Relaxed point defects in Al13AgNa2Te20 (P1)

Each is one defect in a periodic cell, named by the atoms that it adds and removes. Nearby atoms may have rearranged, and its site needn't be the most stable one. Unless it was free, the lattice is the bulk crystal's, which may come from another functional.

One Al vacancy (Ag2Al25Na4Te40, net moment 1 μB), relaxed in r2SCAN:
71
Lattice="-10.3483 0.0887 10.5407 20.7952 -10.5325 -10.5334 21.0141 10.3917 -10.501" pbc="T T T"
Al 34.926 0.728 -16.827
Te 31.332 4.282 -14.886
Te 33.218 0.722 -14.829
Al 30.609 -3.687 -14.424
Te 27.981 -3.425 -13.768
Te 29.299 0.725 -13.156
Te 25.313 -0.867 -12.27
Al 27.84 2.562 -11.989
Ag 30.469 -1.124 -11.506
Al 27.77 -4.035 -11.135
Te 22.964 2.657 -11.068
Te 22.813 -7.973 -11.042
Te 25.319 -4.473 -10.376
Al 21.712 0.722 -9.707
Te 26.989 1.807 -9.58
Al 25.027 3.58 -9.581
Al 18.342 3.456 -8.918
Al 18.28 -6.989 -8.788
Te 21.631 -4.467 -8.597
Te 21.828 6.011 -8.557
Te 23.586 -0.65 -8.333
Te 20.156 -8.489 -7.856
Al 19.26 -3.534 -7.815
Na 15.523 -2.565 -7.781
Te 20.31 2.02 -7.789
Al 19.454 6.903 -7.782
Na 15.741 7.668 -7.764
Te 17.674 5.132 -7.052
Te 17.455 -5.228 -7.046
Te 24.407 3.402 -6.968
Al 22.469 -2.609 -6.883
Al 21.807 4.051 -6.786
Al 13.952 0.738 -6.432
Te 20.132 -1.841 -5.904
Te 16.464 0.033 -5.93
Te 13.854 7.073 -5.253
Te 13.757 -3.47 -5.157
Na 18.214 2.696 -5.074
Te 10.465 4.376 -4.409
Te 12.313 0.741 -4.321
Al 9.69 -3.601 -3.878
Al 16.979 -0.733 -3.466
Al 13.06 -1.682 -3.425
Al 13.195 8.835 -3.444
Te 15.689 -7.022 -3.272
Te 7.064 -3.374 -3.259
Te 15.695 3.479 -3.128
Te 8.447 0.731 -2.646
Al 14.04 1.601 -2.484
Al 13.918 -8.73 -2.426
Te 11.437 7.613 -1.956
Te 11.257 -2.789 -1.904
Te 4.419 -0.756 -1.803
Al 6.968 2.596 -1.56
Te 8.578 -5.967 -0.676
Ag 9.865 -0.712 -0.654
Te 8.725 4.482 -0.73
Al 6.873 -3.939 -0.621
Te 4.395 -4.357 0.14
Al 3.988 3.564 0.827
Te 7.811 -1.95 0.877
Te 6.083 1.869 0.861
Te 7.926 8.456 0.933
Te 2.615 -0.581 2.153
Te 3.456 3.445 3.493
Al 0.808 3.997 3.649
Al 1.708 -2.464 3.658
Te -4.422 0.025 4.536
Te -0.722 -1.808 4.625
Na -2.48 2.701 5.294
Al -3.914 -0.678 7.044
